Relaxed structures: Fd-3m YPt2(100) on P41212 SiO2(001)

4 cells of YPt2(100) on 5 of SiO2(001), with [011] along [120]; the film is strained by +2.6% and +2.6% in the plane and −2.5% along its normal. The learned potential PET-MAD placed the film on the substrate, for up to three pairs of terminations. DFT then relaxed up to 6 Å on each side of the interface, with the rest of the substrate held and the rest of the film rigid, and the same atoms of each slab alone.

The interface (110 O, 56 Pt, 55 Si and 28 Y atoms), relaxed in r2SCAN+rVV10:
249
Lattice="4.9536 9.9073 0 -9.9073 4.9536 0 0 0 44.8" pbc="T T F"
O -0.788 1.311 7.125
O -5.742 6.264 7.125
O -0.788 6.264 7.125
O -5.742 11.218 7.125
O -0.788 11.218 7.125
Si -9.432 5.897 7.87
Si -4.478 5.897 7.87
Si 0.475 5.897 7.87
Si -4.478 10.851 7.87
Si 0.475 10.851 7.87
O -8.805 4.433 8.037
O -3.851 4.433 8.037
O 1.103 4.433 8.037
O -3.851 9.386 8.037
O 1.103 9.386 8.037
O -3.611 1.916 8.806
O -8.564 6.87 8.806
O -3.611 6.87 8.806
O 1.343 6.87 8.806
O -3.611 11.824 8.806
Si -3.424 3.457 9.256
Si 1.529 3.457 9.256
Si -3.424 8.41 9.256
Si 1.529 8.41 9.256
Si -3.424 13.364 9.256
O -6.844 3.668 9.693
O -1.89 3.668 9.693
O -6.844 8.622 9.693
O -1.89 8.622 9.693
O 3.064 8.622 9.693
O -4.367 3.775 10.535
O 0.586 3.775 10.535
O -4.367 8.728 10.535
O 0.586 8.728 10.535
O -4.367 13.682 10.535
Si -5.907 3.99 10.968
Si -0.954 3.99 10.968
Si -5.907 8.944 10.968
Si -0.954 8.944 10.968
Si 4 8.944 10.968
O -6.117 5.529 11.406
O -1.163 5.529 11.406
O -6.117 10.483 11.406
O -1.163 10.483 11.406
O 3.79 10.483 11.406
O -1.302 3.046 12.226
O -6.256 7.999 12.226
O -1.303 7.999 12.226
O 3.651 7.999 12.226
O -1.303 12.953 12.226
Si -1.513 1.512 12.676
Si -6.466 6.466 12.676
Si -1.513 6.466 12.676
Si -6.466 11.42 12.676
Si -1.513 11.42 12.676
O -7.999 6.256 13.126
O -3.046 6.256 13.126
O 1.908 6.256 13.126
O -3.046 11.21 13.126
O 1.908 11.21 13.126
O -0.569 1.174 13.94
O -5.523 6.128 13.94
O -0.569 6.128 13.94
O -5.523 11.082 13.94
O -0.569 11.082 13.94
Si -8.943 5.918 14.389
Si -3.989 5.918 14.389
Si 0.964 5.918 14.389
Si -3.989 10.872 14.389
Si 0.964 10.872 14.389
O -8.733 4.385 14.839
O -3.779 4.385 14.839
O 1.174 4.385 14.839
O -3.779 9.338 14.839
O 1.174 9.338 14.839
O -3.651 1.908 15.653
O -8.605 6.862 15.653
O -3.651 6.862 15.653
O 1.302 6.862 15.653
O -3.651 11.815 15.653
Si -3.441 3.441 16.103
Si 1.512 3.441 16.103
Si -3.441 8.395 16.103
Si 1.513 8.395 16.103
Si -3.441 13.348 16.103
O -6.862 3.651 16.553
O -1.908 3.651 16.553
O -6.862 8.605 16.553
O -1.908 8.605 16.553
O 3.046 8.605 16.553
O -4.385 3.779 17.367
O 0.569 3.779 17.367
O -4.385 8.733 17.367
O 0.569 8.733 17.367
O -4.385 13.687 17.367
Si -5.918 3.989 17.817
Si -0.964 3.989 17.817
Si -5.918 8.943 17.817
Si -0.964 8.943 17.817
Si 3.989 8.943 17.817
O -6.128 5.523 18.267
O -1.174 5.523 18.267
O -6.128 10.476 18.267
O -1.174 10.476 18.267
O 3.779 10.476 18.267
O -1.302 3.046 19.081
O -6.256 7.999 19.081
O -1.303 7.999 19.081
O 3.651 7.999 19.081
O -1.303 12.953 19.081
Si -1.513 1.512 19.531
Si -6.466 6.466 19.531
Si -1.513 6.466 19.531
Si -6.466 11.42 19.531
Si -1.513 11.42 19.531
O 1.881 6.226 19.808
O -3.091 11.185 19.792
O -8.007 6.313 19.942
O -3.026 6.439 20.127
O 1.938 11.213 20.149
O -0.525 6.053 20.748
O -0.536 1.168 20.775
O -5.535 6.036 20.784
O -5.53 11.09 20.804
O -0.612 11.118 20.816
Si 1.035 5.902 21.135
Si -3.958 10.86 21.1
Si -8.913 5.93 21.223
Si -4.013 6.031 21.327
Si 0.898 11.005 21.391
O -3.716 9.312 21.519
O -8.568 4.4 21.592
O 1.434 4.41 21.616
O -3.548 4.603 21.867
O 0.977 9.509 22.001
O 1.521 6.953 22.248
O -3.401 11.756 22.306
O -8.525 6.887 22.473
O -3.883 2.16 22.591
O -4.185 7.063 22.646
Si -3.619 13.268 22.835
Si 1.463 3.481 22.943
Si 1.225 8.321 23.042
Si -3.741 8.63 22.969
Si -3.565 3.631 23.179
O -1.472 6.112 23.603
O -5.034 13.276 23.551
O -7.009 8.462 23.739
O -7.321 3.708 23.792
O -2.338 8.617 23.756
O 0.293 3.994 23.903
O -2.14 3.543 23.966
O 2.451 8.654 24.045
O -4.73 9.429 24.007
O -0.838 0.888 24.192
O -4.565 4.308 24.243
O 0.132 7.914 24.171
Si -1.086 4.766 24.454
Y -5.537 6.319 24.517
Si 3.964 9.234 24.557
Si -1.484 7.427 24.719
Si -6.226 9.299 24.987
O -6.784 10.793 25.307
Si -2.049 13.245 25.383
O -6.493 4.891 25.848
Y -1.023 2.09 25.938
Y 1.645 7.382 25.859
Y -3.073 9.774 25.852
O -1.237 8.599 25.984
Pt -3.167 6.655 26.412
Y -4.207 4.035 26.535
Pt -0.752 5.187 26.648
Pt -0.836 11.652 26.57
Pt -5.523 8.029 26.754
Pt 4.08 9.027 26.811
Pt 1.575 10.652 26.904
Pt -3.606 12.572 26.929
Pt 1.747 3.6 26.959
Y -7.795 5.74 27.49
Y -5.932 10.898 27.694
Y -0.772 8.449 28.086
Pt 0.975 5.97 28.526
Pt -5.063 5.995 28.611
Pt 2.168 8.436 28.571
Pt -0.212 3.484 28.716
Pt -3.675 8.293 28.654
Pt -2.537 10.79 28.677
Pt -1.282 0.853 28.781
Pt -6.438 3.365 28.753
Y -2.189 5.548 29.35
Y 0.689 11.298 29.408
Y -7.032 8.348 29.556
Y -4.482 13.4 29.626
Pt 2.957 6.524 30.411
Pt -4.547 10.233 30.379
Pt 0.521 1.623 30.5
Pt -4.497 4.131 30.514
Pt -6.939 5.357 30.465
Pt -1.927 2.788 30.594
Pt 0.538 7.728 30.616
Pt -2.065 9.069 30.666
Y 0.482 4.686 31.416
Y -4.472 7.163 31.416
Y 2.959 9.639 31.416
Y -1.995 12.116 31.416
Pt -3.853 2.209 32.346
Pt -8.806 4.686 32.346
Pt -2.614 4.686 32.346
Pt -7.568 7.163 32.346
Pt -1.376 7.163 32.346
Pt -6.33 9.639 32.346
Pt -0.137 9.639 32.346
Pt -5.091 12.116 32.346
Y -0.763 2.212 33.252
Y -5.717 4.689 33.252
Y 1.714 7.166 33.252
Y -3.24 9.643 33.252
Pt 1.721 4.066 34.181
Pt -0.775 5.317 34.198
Pt -3.232 6.542 34.181
Pt -5.728 7.794 34.198
Pt 4.198 9.019 34.181
Pt 1.702 10.271 34.198
Pt -0.756 11.496 34.181
Pt -3.251 12.748 34.198
Y -3.244 3.45 35.13
Y -8.197 5.927 35.13
Y -0.767 8.403 35.13
Y -5.721 10.88 35.13
Pt -1.364 0.985 35.976
Pt -0.149 3.428 35.97
Pt -6.318 3.461 35.976
Pt -5.103 5.904 35.97
Pt 1.112 5.938 35.976
Pt -3.841 8.415 35.976
Pt 2.328 8.381 35.97
Pt -2.626 10.858 35.97
Y -2.018 5.935 37.127
Y -6.971 8.412 37.127
Y 0.459 10.889 37.127
Y -4.495 13.366 37.127
Pt 0.566 1.551 37.715
Pt -2.106 2.882 37.691
Pt -4.388 4.028 37.715
Pt -7.06 5.359 37.691
Pt 3.043 6.505 37.715
Pt 0.371 7.836 37.691
Pt -1.911 8.982 37.715
Pt -4.583 10.313 37.691

The strained slab of Fd-3m YPt2(100) alone (56 Pt and 28 Y atoms), relaxed in r2SCAN+rVV10:
84
Lattice="4.9536 9.9073 0 -9.9073 4.9536 0 0 0 25.6" pbc="T T F"
Pt -1.117 8.377 6.56
Y 0.794 6.202 7.026
Y -3.124 10.179 7.381
Y -3.22 6.768 7.515
Y -0.636 2.264 7.616
Pt 1.741 3.771 8.205
Pt -5.568 8.435 8.193
Pt -1.253 4.975 8.274
Pt 4.511 9.44 8.281
Pt 1.819 10.675 8.291
Pt -0.674 11.437 8.297
Pt -3.39 12.784 8.311
Y -7.405 5.786 8.547
Y -3.565 3.556 9.084
Y -0.518 8.621 9.175
Y -5.861 11.204 9.153
Pt 1.094 6.151 9.768
Pt -4.89 6.098 9.883
Pt -3.458 8.433 9.852
Pt -6.316 3.548 10.03
Pt 2.457 8.581 9.964
Pt -2.575 11.027 10.134
Pt -1.353 1.105 10.212
Pt -0.018 3.674 10.265
Y -1.927 6.032 10.939
Y -6.944 8.437 10.889
Y -4.326 13.733 10.895
Y 0.581 11.02 11.031
Pt -6.969 5.567 11.712
Pt -2.079 3.044 11.809
Pt 2.999 6.587 11.822
Pt -4.525 4.294 11.949
Pt 0.593 7.883 11.881
Pt -1.907 9.138 11.898
Pt -4.435 10.241 11.859
Pt 0.392 1.79 12.057
Y 0.549 4.809 12.8
Y -4.404 7.286 12.8
Y 3.026 9.763 12.8
Y -1.928 12.24 12.8
Pt -3.785 2.332 13.729
Pt -8.739 4.809 13.729
Pt -2.547 4.809 13.729
Pt -7.501 7.286 13.729
Pt -1.308 7.286 13.729
Pt -6.262 9.763 13.729
Pt -0.07 9.763 13.729
Pt -5.024 12.24 13.729
Y -0.696 2.335 14.636
Y -5.649 4.812 14.636
Y 1.781 7.289 14.636
Y -3.172 9.766 14.636
Pt 1.789 4.189 15.565
Pt -0.707 5.441 15.582
Pt -3.165 6.666 15.565
Pt -5.661 7.917 15.582
Pt 4.266 9.143 15.565
Pt 1.77 10.394 15.582
Pt -0.688 11.62 15.565
Pt -3.184 12.871 15.582
Y -3.176 3.573 16.514
Y -8.13 6.05 16.514
Y -0.699 8.527 16.514
Y -5.653 11.004 16.514
Pt -1.297 1.108 17.36
Pt -6.251 3.585 17.36
Pt -0.082 3.551 17.354
Pt -5.035 6.028 17.354
Pt 1.18 6.062 17.36
Pt -3.774 8.538 17.36
Pt 2.395 8.505 17.354
Pt -2.558 10.981 17.354
Y -1.95 6.059 18.51
Y -6.904 8.536 18.51
Y 0.527 11.012 18.51
Y -4.427 13.489 18.51
Pt 0.633 1.674 19.099
Pt -2.039 3.006 19.075
Pt -4.32 4.151 19.099
Pt -6.992 5.483 19.075
Pt 3.11 6.628 19.099
Pt 0.438 7.959 19.075
Pt -1.844 9.105 19.099
Pt -4.515 10.436 19.075

The interface (110 O, 56 Pt, 55 Si and 28 Y atoms), relaxed in r2SCAN+rVV10:
249
Lattice="4.9536 9.9073 0 -9.9073 4.9536 0 0 0 44.8" pbc="T T F"
O -1.911 1.301 6.895
O -6.865 6.255 6.895
O -1.911 6.255 6.895
O 3.043 6.255 6.895
O -1.911 11.208 6.895
Si -8.001 5.896 7.821
Si -3.047 5.896 7.821
Si 1.906 5.896 7.821
Si -3.047 10.85 7.821
Si 1.906 10.85 7.821
O -8.646 4.457 8.12
O -3.693 4.457 8.12
O 1.261 4.457 8.12
O -3.693 9.41 8.12
O 1.261 9.41 8.12
O -3.732 1.936 8.892
O -8.686 6.889 8.892
O -3.732 6.889 8.892
O 1.221 6.889 8.892
O -3.732 11.843 8.892
Si -3.45 3.454 9.367
Si 1.504 3.454 9.367
Si -3.45 8.407 9.367
Si 1.504 8.407 9.367
Si -3.45 13.361 9.367
O -6.868 3.633 9.84
O -1.915 3.633 9.84
O -6.868 8.587 9.84
O -1.915 8.587 9.84
O 3.039 8.587 9.84
O -4.394 3.786 10.628
O 0.56 3.786 10.628
O -4.394 8.74 10.628
O 0.56 8.74 10.628
O -4.394 13.693 10.628
Si -5.921 3.989 11.095
Si -0.968 3.989 11.095
Si -5.922 8.943 11.095
Si -0.968 8.943 11.095
Si 3.986 8.942 11.095
O -6.139 5.525 11.539
O -1.185 5.525 11.539
O -6.139 10.479 11.539
O -1.185 10.478 11.539
O 3.769 10.479 11.539
O -1.302 3.046 12.36
O -6.256 7.999 12.36
O -1.303 7.999 12.36
O 3.651 7.999 12.36
O -1.303 12.953 12.36
Si -1.513 1.512 12.81
Si -6.466 6.466 12.81
Si -1.513 6.466 12.81
Si -6.466 11.42 12.81
Si -1.513 11.42 12.81
O -7.999 6.256 13.26
O -3.046 6.256 13.26
O 1.908 6.256 13.26
O -3.046 11.21 13.26
O 1.908 11.21 13.26
O -0.569 1.174 14.074
O -5.523 6.128 14.074
O -0.569 6.128 14.074
O -5.523 11.082 14.074
O -0.569 11.082 14.074
Si -8.943 5.918 14.524
Si -3.989 5.918 14.524
Si 0.964 5.918 14.524
Si -3.989 10.872 14.524
Si 0.964 10.872 14.524
O -8.733 4.385 14.973
O -3.779 4.385 14.973
O 1.174 4.385 14.973
O -3.779 9.338 14.973
O 1.174 9.338 14.973
O -3.651 1.908 15.787
O -8.605 6.862 15.787
O -3.651 6.862 15.787
O 1.302 6.862 15.787
O -3.651 11.815 15.787
Si -3.441 3.441 16.237
Si 1.512 3.441 16.237
Si -3.441 8.395 16.237
Si 1.513 8.395 16.237
Si -3.441 13.348 16.237
O -6.862 3.651 16.687
O -1.908 3.651 16.687
O -6.862 8.605 16.687
O -1.908 8.605 16.687
O 3.046 8.605 16.687
O -4.385 3.779 17.501
O 0.569 3.779 17.501
O -4.385 8.733 17.501
O 0.569 8.733 17.501
O -4.385 13.687 17.501
Si -5.918 3.989 17.951
Si -0.964 3.989 17.951
Si -5.918 8.943 17.951
Si -0.964 8.943 17.951
Si 3.989 8.943 17.951
O -6.128 5.523 18.401
O -1.174 5.523 18.401
O -6.128 10.476 18.401
O -1.174 10.476 18.401
O 3.779 10.476 18.401
O -1.302 3.046 19.215
O -6.256 7.999 19.215
O -1.303 7.999 19.215
O 3.651 7.999 19.215
O -1.303 12.953 19.215
Si -1.513 1.512 19.665
Si -6.466 6.466 19.665
Si -1.513 6.466 19.665
Si -6.466 11.42 19.665
Si -1.513 11.42 19.665
O -7.989 6.045 20.022
O -3.053 11.016 19.964
O 1.904 6.244 20.079
O 1.902 11.223 20.098
O -3.011 6.265 20.26
O -0.551 1.093 20.901
O -0.553 6.226 20.94
O -5.51 11.094 20.916
O -5.528 6.278 20.962
O -0.566 11.158 20.955
Si -8.919 5.727 21.308
Si 0.967 5.901 21.329
Si -3.974 10.734 21.258
Si 0.977 10.914 21.378
Si -4.033 6.003 21.488
O 1.004 4.338 21.71
O -3.966 9.198 21.783
O 1.128 9.356 21.793
O -4.019 4.441 21.914
O -3.807 14.151 21.909
O -8.431 6.761 22.428
O -3.329 11.62 22.413
O -3.512 1.965 22.614
O 1.413 6.815 22.628
Si 1.301 3.299 22.934
O -3.727 6.905 22.856
Si 1.314 8.424 23.095
Si -3.764 13.015 23.091
Si -3.798 3.446 23.184
Si -3.729 8.53 23.236
O -7.317 9.007 23.642
O -5.22 12.752 23.68
O -2.71 4.319 24.049
O -0.002 8.32 24.016
O 2.523 8.961 23.981
O -2.429 9.158 23.967
O 0.168 3.36 24.066
O -5.099 3.442 24.151
O -2.668 13.298 24.203
O -6.435 6.719 24.272
O -4.851 8.791 24.423
Y 1.088 5.471 24.825
Si 3.656 8.145 24.909
Si -6.459 8.196 24.917
Y -4.878 5.591 25.046
Si -1.003 9.242 24.953
Si -1.465 12.879 25.243
O 2.82 6.725 25.267
Si -2.09 4.29 25.632
Y -0.246 1.97 25.931
O -2.292 2.637 25.909
O -1.556 8.127 26.05
O -6.316 4.373 26.12
Y -3.459 9.228 26.407
Pt -0.873 11.024 26.476
Pt -7.775 8.548 26.872
Pt 4.384 8.99 26.89
Pt -0.337 4.876 27.026
Pt -3.004 5.73 27.183
Pt -5.42 7.436 27.234
Pt -3.549 12.018 27.173
Pt 1.485 9.832 27.268
Y -6.371 11.075 27.285
Y -7.559 5.162 27.75
Y -3.392 2.835 27.858
Y -0.457 7.783 27.905
Pt 0.362 2.766 28.769
Pt -2.27 10.267 28.883
Pt 3.844 10.423 28.944
Pt -1.141 12.654 28.868
Pt 1.315 5.331 29.03
Pt -4.891 5.456 29.011
Pt -3.377 7.705 28.975
Pt 2.611 8.042 28.985
Y -4.302 12.669 29.741
Y -1.691 5.276 29.816
Y -6.607 8.062 29.762
Y 0.688 10.314 29.854
Pt -1.805 2.49 30.563
Pt -6.86 4.711 30.637
Pt -1.59 8.471 30.729
Pt -6.596 10.955 30.703
Pt -4.34 3.573 30.832
Pt 0.85 7.213 30.837
Pt -4.08 9.629 30.799
Pt -9.286 6.078 30.859
Y 0.774 4.155 31.666
Y -4.18 6.631 31.666
Y 3.251 9.108 31.666
Y -1.703 11.585 31.666
Pt -2.322 4.155 32.596
Pt -7.276 6.631 32.596
Pt -1.084 6.631 32.596
Pt -6.037 9.108 32.596
Pt 0.155 9.108 32.596
Pt -4.799 11.585 32.596
Pt 1.393 11.585 32.596
Pt -3.56 14.062 32.596
Y -0.471 1.681 33.502
Y -5.424 4.158 33.502
Y 2.006 6.634 33.502
Y -2.947 9.111 33.502
Pt -0.482 4.786 34.448
Pt -2.94 6.011 34.431
Pt -5.436 7.263 34.448
Pt -7.894 8.488 34.431
Pt 1.995 9.74 34.448
Pt -0.463 10.965 34.431
Pt -2.959 12.217 34.448
Pt -5.417 13.442 34.431
Y -2.951 2.919 35.38
Y -7.905 5.395 35.38
Y -0.474 7.872 35.38
Y -5.428 10.349 35.38
Pt 0.143 2.897 36.22
Pt -4.81 5.373 36.22
Pt 1.405 5.407 36.226
Pt -3.549 7.884 36.226
Pt 2.62 7.85 36.22
Pt -2.334 10.327 36.22
Pt 3.882 10.361 36.226
Pt -1.072 12.837 36.226
Y -1.725 5.404 37.377
Y -6.679 7.881 37.377
Y 0.752 10.358 37.377
Y -4.202 12.835 37.377
Pt -1.814 2.351 37.942
Pt -6.767 4.828 37.942
Pt 0.663 7.305 37.942
Pt -4.29 9.782 37.942
Pt -4.096 3.497 37.965
Pt -9.049 5.974 37.965
Pt -1.619 8.45 37.965
Pt -6.572 10.927 37.965

The interface (110 O, 56 Pt, 55 Si and 28 Y atoms), relaxed in r2SCAN+rVV10:
249
Lattice="4.9536 9.9073 0 -9.9073 4.9536 0 0 0 44.8" pbc="T T F"
O -0.788 1.311 6.608
O -5.742 6.264 6.608
O -0.788 6.264 6.608
O -5.742 11.218 6.608
O -0.788 11.218 6.608
Si -9.432 5.897 7.352
Si -4.478 5.897 7.352
Si 0.475 5.897 7.352
Si -4.478 10.851 7.352
Si 0.475 10.851 7.352
O -8.805 4.433 7.519
O -3.851 4.433 7.519
O 1.103 4.433 7.519
O -3.851 9.386 7.519
O 1.103 9.386 7.519
O -3.611 1.916 8.288
O -8.564 6.87 8.288
O -3.611 6.87 8.288
O 1.343 6.87 8.288
O -3.611 11.824 8.288
Si -3.424 3.457 8.738
Si 1.529 3.457 8.738
Si -3.424 8.41 8.738
Si 1.529 8.41 8.738
Si -3.424 13.364 8.738
O -6.844 3.668 9.175
O -1.89 3.668 9.175
O -6.844 8.622 9.175
O -1.89 8.622 9.175
O 3.064 8.622 9.175
O -4.367 3.775 10.017
O 0.586 3.775 10.017
O -4.367 8.728 10.017
O 0.586 8.728 10.017
O -4.367 13.682 10.017
Si -5.907 3.99 10.45
Si -0.954 3.99 10.45
Si -5.907 8.944 10.45
Si -0.954 8.944 10.45
Si 4 8.944 10.45
O -6.117 5.529 10.889
O -1.163 5.529 10.889
O -6.117 10.483 10.889
O -1.163 10.483 10.889
O 3.79 10.483 10.889
O -1.302 3.046 11.709
O -6.256 7.999 11.709
O -1.303 7.999 11.709
O 3.651 7.999 11.709
O -1.303 12.953 11.709
Si -1.513 1.512 12.158
Si -6.466 6.466 12.158
Si -1.513 6.466 12.158
Si -6.466 11.42 12.158
Si -1.513 11.42 12.158
O -7.999 6.256 12.608
O -3.046 6.256 12.608
O 1.908 6.256 12.608
O -3.046 11.21 12.608
O 1.908 11.21 12.608
O -0.569 1.174 13.422
O -5.523 6.128 13.422
O -0.569 6.128 13.422
O -5.523 11.082 13.422
O -0.569 11.082 13.422
Si -8.943 5.918 13.872
Si -3.989 5.918 13.872
Si 0.964 5.918 13.872
Si -3.989 10.872 13.872
Si 0.964 10.872 13.872
O -8.733 4.385 14.322
O -3.779 4.385 14.322
O 1.174 4.385 14.322
O -3.779 9.338 14.322
O 1.174 9.338 14.322
O -3.651 1.908 15.136
O -8.605 6.862 15.136
O -3.651 6.862 15.136
O 1.302 6.862 15.136
O -3.651 11.815 15.136
Si -3.441 3.441 15.586
Si 1.512 3.441 15.586
Si -3.441 8.395 15.586
Si 1.513 8.395 15.586
Si -3.441 13.348 15.586
O -6.862 3.651 16.036
O -1.908 3.651 16.036
O -6.862 8.605 16.036
O -1.908 8.605 16.036
O 3.046 8.605 16.036
O -4.385 3.779 16.85
O 0.569 3.779 16.85
O -4.385 8.733 16.85
O 0.569 8.733 16.85
O -4.385 13.687 16.85
Si -5.918 3.989 17.3
Si -0.964 3.989 17.3
Si -5.918 8.943 17.3
Si -0.964 8.943 17.3
Si 3.989 8.943 17.3
O -6.128 5.523 17.75
O -1.174 5.523 17.75
O -6.128 10.476 17.75
O -1.174 10.476 17.75
O 3.779 10.476 17.75
O -1.302 3.046 18.564
O -6.256 7.999 18.564
O -1.303 7.999 18.564
O 3.651 7.999 18.564
O -1.303 12.953 18.564
Si -1.513 1.512 19.014
Si -6.466 6.466 19.014
Si -1.513 6.466 19.014
Si -6.466 11.42 19.014
Si -1.513 11.42 19.014
O 1.886 6.303 19.392
O -3.06 6.358 19.424
O -3.041 11.036 19.424
O -7.979 6.202 19.512
O 1.924 11.15 19.518
O -0.568 1.103 20.251
O -5.493 6.117 20.273
O -0.571 6.166 20.298
O -0.584 11.147 20.284
O -5.509 11.195 20.293
Si -8.963 5.832 20.738
Si -3.939 5.963 20.714
Si 0.984 5.957 20.671
Si -3.984 10.842 20.73
Si 0.924 10.879 20.765
O 1.228 4.379 20.969
O -3.471 4.454 21.079
O -4.136 9.33 21.295
O 0.947 9.339 21.262
O -3.766 14.261 21.3
O -3.318 11.776 21.873
O -3.694 1.989 21.973
O 1.43 6.84 21.962
O -8.755 6.859 21.971
O -3.641 6.889 22.012
Si 1.144 3.463 22.276
Si -3.821 3.543 22.374
Si 1.188 8.364 22.53
Si -3.712 13.197 22.534
Si -3.792 8.405 22.578
O -5.296 4.054 22.779
O -0.099 3.999 23.172
O -7.474 8.72 23.226
O -2.44 8.999 23.186
O -5.155 12.905 23.168
O 2.437 9.006 23.313
O -2.774 3.774 23.592
O -0.049 8.162 23.55
O -4.955 8.357 23.738
O -2.716 13.731 23.696
O -6.523 6.209 23.885
Si -6.24 4.559 24.023
Si -6.425 7.803 24.144
Si -1.169 9.168 24.213
Si -1.333 3.793 24.329
Si 3.675 8.503 24.253
O -0.527 10.656 24.298
O -1.129 5.293 24.987
O 4.443 9.776 24.991
Y 1.198 4.994 25.105
Pt -0.627 1.959 25.443
O -7.06 8.267 25.586
Pt -4.938 4.298 25.915
Pt 2.694 7.236 25.945
Pt -2.265 9.091 26.238
Y -0.23 11.382 26.249
Y -2.306 6.249 26.547
Y -4.861 13.82 26.888
Y -7.941 7.26 27.308
Pt -0.579 3.754 27.452
Pt -7.021 3.969 27.529
Pt -2.127 1.525 27.555
Pt 0.727 6.358 27.605
Pt 1.601 8.879 27.625
Pt -3.234 11.246 27.595
Pt -5.357 6.107 27.713
Pt -4.358 8.85 27.748
Y -6.293 10.813 28.23
Y -1.074 8.758 28.619
Y -3.677 3.732 28.693
Pt -1.296 5.634 29.33
Pt -1.255 11.915 29.333
Pt 1.176 4.451 29.422
Pt 3.621 9.405 29.409
Pt -3.696 6.959 29.476
Pt -6.199 8.049 29.478
Pt 1.211 10.67 29.48
Pt -3.713 13.075 29.52
Y -0.884 2.401 30.081
Y -6.535 5.154 30.194
Y 1.4 7.488 30.323
Y -3.73 10.064 30.317
Pt -4.38 2.595 31.266
Pt -9.333 5.072 31.266
Pt -3.141 5.072 31.266
Pt -8.095 7.548 31.266
Pt -1.903 7.548 31.266
Pt -6.857 10.025 31.266
Pt -0.664 10.025 31.266
Pt -5.618 12.502 31.266
Y -0.045 5.072 32.196
Y -4.999 7.548 32.196
Y 2.432 10.025 32.196
Y -2.522 12.502 32.196
Pt -0.045 1.976 33.125
Pt -2.522 3.214 33.125
Pt -4.999 4.452 33.125
Pt -7.476 5.691 33.125
Pt 2.432 6.929 33.125
Pt -0.045 8.168 33.125
Pt -2.522 9.406 33.125
Pt -4.999 10.645 33.125
Y -2.591 6.171 34.049
Y -7.544 8.648 34.049
Y -0.114 11.125 34.049
Y -5.068 13.602 34.049
Pt -1.943 1.283 34.921
Pt -6.896 3.76 34.921
Pt 0.534 6.236 34.921
Pt -4.419 8.713 34.921
Pt -0.694 3.778 35.06
Pt -5.648 6.255 35.06
Pt 1.783 8.731 35.06
Pt -3.171 11.208 35.06
Y -3.863 3.627 35.758
Y -8.817 6.104 35.758
Y -1.386 8.581 35.758
Y -6.34 11.058 35.758
Pt 1.274 4.488 36.83
Pt -1.312 5.78 36.826
Pt -3.68 6.965 36.83
Pt -6.266 8.256 36.826
Pt 3.751 9.442 36.83
Pt 1.165 10.733 36.826
Pt -1.203 11.919 36.83
Pt -3.789 13.21 36.826
Y -1.322 2.518 37.67
Y -6.275 4.995 37.67
Y 1.155 7.472 37.67
Y -3.799 9.949 37.67
Pt -3.383 4.6 38.145
Pt -8.337 7.077 38.145
Pt -0.907 9.553 38.145
Pt -5.86 12.03 38.145

The strained slab of Fd-3m YPt2(100) alone (56 Pt and 28 Y atoms), relaxed in r2SCAN+rVV10:
84
Lattice="4.9536 9.9073 0 -9.9073 4.9536 0 0 0 25.6" pbc="T T F"
Pt 0.396 1.762 6.85
Pt -4.557 4.238 6.85
Pt 2.873 6.715 6.85
Pt -2.081 9.192 6.85
Y -2.442 6.269 7.33
Y -7.396 8.745 7.33
Y 0.035 11.222 7.33
Y -4.919 13.699 7.33
Pt -1.938 1.455 8.162
Pt -0.762 3.811 8.165
Pt -6.892 3.932 8.162
Pt -5.715 6.288 8.165
Pt 0.539 6.409 8.162
Pt 1.715 8.765 8.165
Pt -4.415 8.886 8.162
Pt -3.239 11.241 8.165
Y -3.554 3.728 9.22
Y -8.507 6.204 9.22
Y -1.077 8.681 9.22
Y -6.03 11.158 9.22
Pt 1.2 4.455 9.938
Pt -3.753 6.931 9.938
Pt 3.677 9.408 9.938
Pt -1.276 11.885 9.938
Pt -1.247 5.678 10.031
Pt -6.201 8.155 10.031
Pt 1.23 10.632 10.031
Pt -3.724 13.109 10.031
Y -1.144 2.541 10.965
Y -6.098 5.018 10.965
Y 1.333 7.495 10.965
Y -3.621 9.971 10.965
Pt -4.391 2.613 11.87
Pt -9.344 5.09 11.87
Pt -3.152 5.09 11.87
Pt -8.106 7.566 11.87
Pt -1.914 7.566 11.87
Pt -6.867 10.043 11.87
Pt -0.675 10.043 11.87
Pt -5.629 12.52 11.87
Y -0.056 5.09 12.8
Y -5.01 7.566 12.8
Y 2.421 10.043 12.8
Y -2.533 12.52 12.8
Pt -0.056 1.994 13.729
Pt -2.533 3.232 13.729
Pt -5.01 4.47 13.729
Pt -7.487 5.709 13.729
Pt 2.421 6.947 13.729
Pt -0.056 8.186 13.729
Pt -2.533 9.424 13.729
Pt -5.01 10.662 13.729
Y -2.602 6.189 14.653
Y -7.555 8.666 14.653
Y -0.125 11.143 14.653
Y -5.078 13.62 14.653
Pt -1.953 1.301 15.525
Pt -6.907 3.777 15.525
Pt 0.523 6.254 15.525
Pt -4.43 8.731 15.525
Pt -0.705 3.796 15.664
Pt -5.659 6.272 15.664
Pt 1.772 8.749 15.664
Pt -3.182 11.226 15.664
Y -3.874 3.645 16.363
Y -8.828 6.122 16.363
Y -1.397 8.599 16.363
Y -6.351 11.076 16.363
Pt 1.263 4.506 17.434
Pt -1.323 5.797 17.43
Pt -3.691 6.983 17.434
Pt -6.277 8.274 17.43
Pt 3.74 9.46 17.434
Pt 1.154 10.751 17.43
Pt -1.214 11.937 17.434
Pt -3.8 13.228 17.43
Y -1.333 2.536 18.274
Y -6.286 5.013 18.274
Y 1.144 7.49 18.274
Y -3.809 9.967 18.274
Pt -3.394 4.618 18.749
Pt -8.348 7.095 18.749
Pt -0.917 9.571 18.749
Pt -5.871 12.048 18.749
